Relaxed structures: Cu2Al4AsPSe4

In Cu2Al4AsPSe4, every Al atom was replaced by Sc, Ga or In. Each began in the structure of Cu2Al4AsPSe4, and the atoms and the lattice relaxed within its symmetry.

Cu2Al4AsPSe4 (C222), relaxed in PBEsol (Quantum ESPRESSO):
{"group": "C222", "cell": {"a": 5.539, "b": 16.723, "c": 5.538}, "sites": [["Al", "8l", 0.245, 0.0831, 0.2447], ["As", "2c", 0, 0.5, 0.5], ["Cu", "4k", 0.25, 0.25, 0.7485], ["P", "2a", 0, 0, 0], ["Se", "4g", 0, 0.3309, 0], ["Se", "4h", 0, 0.1686, 0.5]]}

Cu2Sc4AsPSe4 (C222), relaxed in PBEsol (Quantum ESPRESSO):
{"group": "C222", "cell": {"a": 5.854, "b": 17.094, "c": 5.854}, "sites": [["As", "2c", 0, 0.5, 0.5], ["Cu", "4k", 0.25, 0.25, 0.7502], ["P", "2a", 0, 0, 0], ["Sc", "8l", 0.2444, 0.089, 0.2446], ["Se", "4g", 0, 0.3229, 0], ["Se", "4h", 0, 0.1772, 0.5]]}

Cu2Ga4AsPSe4 (C222), relaxed in PBEsol (Quantum ESPRESSO):
{"group": "C222", "cell": {"a": 5.545, "b": 16.726, "c": 5.545}, "sites": [["As", "2c", 0, 0.5, 0.5], ["Cu", "4k", 0.25, 0.25, 0.7482], ["Ga", "8l", 0.2447, 0.0823, 0.2444], ["P", "2a", 0, 0, 0], ["Se", "4g", 0, 0.3295, 0], ["Se", "4h", 0, 0.1699, 0.5]]}

Cu2In4AsPSe4 (C222), relaxed in PBEsol (Quantum ESPRESSO):
{"group": "C222", "cell": {"a": 5.871, "b": 17.353, "c": 5.871}, "sites": [["As", "2c", 0, 0.5, 0.5], ["Cu", "4k", 0.25, 0.25, 0.7489], ["In", "8l", 0.2451, 0.0874, 0.2449], ["P", "2a", 0, 0, 0], ["Se", "4g", 0, 0.3197, 0], ["Se", "4h", 0, 0.1798, 0.5]]}

Cu2Ga4AsPSe4 (C222), held on the lattice of Cu2Al4AsPSe4, relaxed in r2SCAN (VASP):
{"group": "C222", "cell": {"a": 5.548, "b": 16.84, "c": 5.549}, "sites": [["As", "2c", 0, 0.5, 0.5], ["Cu", "4k", 0.25, 0.25, 0.7486], ["Ga", "8l", 0.245, 0.0817, 0.2448], ["P", "2a", 0, 0, 0], ["Se", "4g", 0, 0.3312, 0], ["Se", "4h", 0, 0.1683, 0.5]]}

Cu2Ga4AsPSe4 (C222), held on the lattice of Cu2Al4AsPSe4, relaxed in PBEsol (Quantum ESPRESSO):
{"group": "C222", "cell": {"a": 5.539, "b": 16.723, "c": 5.538}, "sites": [["As", "2a", 0, 0, 0], ["Cu", "4k", 0.25, 0.25, 0.7518], ["Ga", "8l", 0.2447, 0.4177, 0.2556], ["P", "2c", 0, 0.5, 0.5], ["Se", "4g", 0, 0.3301, 0], ["Se", "4h", 0, 0.1705, 0.5]]}
